Relaxed crystal structures

Pb2ZnTeO6 (R3), relaxed in r2SCAN:
{"group": "R3", "cell": {"a": 5.69, "c": 13.87}, "sites": [["Zn", "3a", 0, 0, 0.006], ["Te", "3a", 0, 0, 0.4996], ["Pb", "3a", 0, 0, 0.2629], ["Pb", "3a", 0, 0, 0.7629], ["O", "9b", 0.2199, 0.3569, 0.0808], ["O", "9b", -0.2087, -0.3421, -0.0915]]}

Li2PbTeO6 (R3), relaxed in r2SCAN:
{"group": "R3", "cell": {"a": 5.207, "c": 13.946}, "sites": [["Pb", "3a", 0, 0, 0], ["Te", "3a", 0, 0, 0.4932], ["Li", "3a", 0, 0, 0.2786], ["Li", "3a", 0, 0, 0.7881], ["O", "9b", 0.039, 0.3782, 0.0722], ["O", "9b", -0.3275, -0.0225, 0.5632]]}

Na2PbTeO6 (R-3), relaxed in r2SCAN:
{"group": "R-3", "cell": {"a": 5.606, "c": 13.591}, "sites": [["Na", "6c", 0, 0, 0.2602], ["Pb", "3a", 0, 0, 0], ["Te", "3b", 0, 0, 0.5], ["O", "18f", 0.0269, 0.4175, 0.2478]]}
